Relaxed surfaces of Mn2SiRu3 (Immm)

Miller indices refer to the conventional cell with roughly a = 4.1 Å, b = 12.5 Å, c = 6.0 Å. A slab's termination, or an adsorbate's site, needn't be the most stable one. Unless it was free, the lattice is the bulk crystal's, which may come from another functional.

A (010) slab (16 Mn, 24 Ru and 8 Si atoms), relaxed in r2SCAN:
48
Lattice="7.2562 0 0 -2.4646 6.8305 0 0 0 24.9282" pbc="T T F"
Mn -1.228 3.41 7.14
Mn 1.168 6.825 7.14
Ru 6.122 0.821 7.33
Si 1.192 1.706 7.285
Ru 3.533 2.598 7.302
Ru 1.262 4.237 7.33
Si 3.588 5.122 7.285
Ru -1.327 6.013 7.302
Ru 2.364 0.868 9.341
Mn 4.804 1.703 9.3
Ru 0.011 2.517 9.349
Mn 2.403 3.395 9.346
Ru 4.76 4.283 9.341
Mn -0.056 5.119 9.3
Ru 2.407 5.932 9.349
Mn -2.457 6.81 9.346
Mn 3.638 0.017 11.374
Si 1.2 1.718 11.41
Mn -1.222 3.432 11.374
Si 3.596 5.134 11.41
Ru 6.066 0.849 11.463
Ru 3.603 2.591 11.466
Ru 1.206 4.264 11.463
Ru -1.257 6.006 11.466
Ru 2.438 0.849 13.465
Si 4.828 1.718 13.518
Ru -0.025 2.591 13.463
Ru 4.834 4.264 13.465
Si -0.033 5.134 13.518
Ru 2.371 6.006 13.463
Mn 0.01 0.017 13.554
Mn 2.406 3.432 13.554
Ru 5.992 0.868 15.587
Mn 1.176 1.703 15.629
Ru 3.639 2.517 15.579
Mn -1.225 3.395 15.583
Ru 1.132 4.283 15.587
Mn 3.572 5.119 15.629
Ru -1.221 5.932 15.579
Mn 1.171 6.81 15.583
Ru 2.494 0.821 17.599
Si 4.82 1.706 17.644
Ru -0.095 2.598 17.627
Ru 4.89 4.237 17.599
Si -0.04 5.122 17.644
Ru 2.301 6.013 17.627
Mn 2.4 3.41 17.788
Mn -2.461 6.825 17.788

A (110) slab (24 Mn, 36 Ru and 12 Si atoms), relaxed in r2SCAN with the first 24 atoms held:
72
Lattice="7.2383 0 0 -2.3606 10.8332 0 0 0 25.6515" pbc="T T F"
Ru 2.398 0.587 11.168
Ru 3.583 3.231 11.178
Ru 4.836 6.003 11.168
Ru -1.216 8.648 11.178
Mn 4.847 1.087 11.794
Mn 6.061 3.773 11.781
Mn 0.047 6.504 11.794
Mn 1.262 9.19 11.781
Ru 0.018 1.577 12.52
Ru 1.269 4.35 12.509
Ru 2.457 6.994 12.52
Ru 3.708 9.767 12.509
Si 2.393 2.168 13.146
Si 4.832 7.584 13.146
Mn 3.691 4.839 13.183
Mn -1.108 10.255 13.183
Ru 3.66 0.056 13.774
Ru 4.82 2.626 13.766
Ru -1.14 5.473 13.774
Ru 0.02 8.043 13.766
Si 6.055 0.519 14.484
Mn -0.048 3.264 14.461
Si 1.255 5.936 14.484
Mn 2.39 8.68 14.461
Ru 3.544 0.212 7.443
Ru 5.983 5.628 7.443
Ru 4.629 2.656 7.471
Ru -0.171 8.073 7.471
Mn 6.129 0.477 7.641
Mn 1.33 5.893 7.641
Mn -0.018 3.253 7.705
Mn 2.421 8.669 7.705
Ru 1.249 1.032 8.63
Ru 2.504 3.793 8.603
Ru 3.688 6.449 8.63
Ru 4.943 9.209 8.603
Si 3.56 1.64 9.328
Mn 4.918 4.31 9.251
Si -1.239 7.056 9.328
Mn 0.119 9.727 9.251
Ru 6.031 2.065 9.723
Ru 1.231 7.481 9.723
Ru 0.076 4.952 9.792
Ru 2.515 10.369 9.792
Mn 1.132 2.736 10.454
Si 2.453 5.403 10.523
Mn 3.571 8.153 10.454
Si -2.346 10.82 10.523
Ru 1.173 1.113 15.106
Ru 2.378 3.782 15.113
Ru 3.612 6.53 15.106
Ru 4.817 9.199 15.113
Mn 3.626 1.632 15.77
Mn 4.827 4.33 15.788
Mn -1.174 7.049 15.77
Mn 0.027 9.747 15.788
Ru 6.079 2.115 16.45
Ru 0.079 4.843 16.449
Ru 1.279 7.532 16.45
Ru 2.518 10.26 16.449
Si 1.255 2.674 17.05
Si 3.694 8.091 17.05
Mn 7.206 0.003 17.304
Mn 2.407 5.419 17.304
Ru 2.431 0.577 17.691
Ru 3.592 3.18 17.704
Ru 4.87 5.993 17.691
Ru -1.207 8.597 17.704
Si 4.675 1.129 18.183
Si -0.124 6.546 18.183
Mn 6.046 3.774 18.448
Mn 1.247 9.191 18.448

A (011) slab (16 Mn, 24 Ru and 8 Si atoms, net moment 0.7 μB), relaxed in r2SCAN with the first 18 atoms held:
48
Lattice="7.2383 0 0 -2.4071 7.9888 0 0 0 25.1543" pbc="T T F"
Mn -0.08 2.178 10.78
Mn -1.284 6.172 10.78
Ru 4.788 1.403 11.318
Ru 3.584 5.397 11.318
Si 2.362 0.727 11.689
Si 1.158 4.721 11.689
Ru 7.225 0.027 12.189
Ru 6.021 4.021 12.189
Mn 3.612 3.236 12.577
Mn 2.408 7.23 12.577
Ru 1.162 2.548 12.988
Ru -0.041 6.543 12.988
Si 6.023 1.83 13.502
Si 4.819 5.824 13.502
Ru 3.628 1.065 13.865
Ru 2.424 5.059 13.865
Mn 1.221 0.394 14.414
Mn 0.017 4.388 14.414
Mn -1.089 3.983 7.211
Ru 3.542 3.226 7.753
Ru 2.325 7.275 7.813
Si 1.244 2.55 8.297
Si 0.036 6.568 8.289
Ru 6.127 1.761 8.53
Ru 4.933 5.83 8.538
Mn 2.438 5.112 8.93
Mn 3.59 1.122 8.98
Ru 1.203 0.379 9.474
Ru 0.06 4.384 9.493
Mn 4.841 3.593 9.822
Mn 3.608 7.579 9.898
Ru 2.373 2.922 10.422
Ru 1.161 6.903 10.419
Ru 3.609 7.632 14.749
Ru 4.807 3.649 14.753
Mn 2.396 2.864 15.291
Mn 1.172 6.825 15.346
Ru -0.064 2.189 15.705
Ru -1.325 6.169 15.672
Mn 4.78 1.458 16.23
Mn 3.526 5.455 16.248
Ru 2.294 0.675 16.647
Ru 1.066 4.581 16.695
Si 7.133 0.008 16.886
Si 5.908 3.971 16.893
Ru 3.615 3.267 17.378
Ru 2.389 7.298 17.422
Mn -0.144 6.456 17.965

A (121) slab (16 Mn, 24 Ru and 8 Si atoms, net moment 1.1 μB), relaxed in r2SCAN with the first 18 atoms held:
48
Lattice="7.2383 0 0 1.2353 7.1503 0 0 0 26.1317" pbc="T T F"
Mn 4.895 6.525 10.989
Ru 6.067 0.23 11.13
Si 1.223 1.008 11.464
Ru 3.601 1.868 11.664
Mn 6.05 2.631 11.908
Ru 1.222 3.441 12.242
Si 3.597 4.279 12.436
Ru 6.023 5.004 12.699
Mn 1.155 5.92 12.925
Ru 3.583 6.715 13.207
Mn 4.826 0.35 13.409
Ru 7.272 1.234 13.696
Mn 2.456 2.014 13.987
Ru 4.863 2.869 14.128
Si 7.258 3.647 14.463
Ru 2.398 4.507 14.662
Mn 4.847 5.27 14.907
Ru 7.257 6.08 15.24
Mn 1.13 2.149 7.367
Ru 5.683 1.482 7.509
Ru 3.671 3.129 7.881
Mn 6.089 4.053 7.911
Ru 1.356 4.64 8.163
Si 3.699 5.527 8.56
Ru 6.021 6.487 8.7
Mn 1.354 7.037 8.728
Ru 2.434 0.798 9.261
Si 4.716 1.689 9.592
Ru 7.173 2.331 9.646
Mn 2.309 3.272 9.931
Ru 4.777 4.084 10.257
Mn 7.276 4.862 10.334
Ru 2.468 5.741 10.744
Si 2.407 6.915 15.439
Ru 3.571 0.509 15.709
Mn 5.976 1.414 15.908
Ru 1.182 2.2 16.148
Mn 3.636 3.008 16.455
Ru 6.095 3.882 16.656
Mn 1.213 4.653 17.086
Ru 3.651 5.505 17.14
Si 6.046 6.321 17.405
Ru 7.202 0.007 17.557
Mn 2.431 0.721 18.075
Ru 4.914 1.577 18.118
Si 7.28 2.355 18.291
Ru 2.388 3.13 18.598
Mn 4.896 4.064 18.919
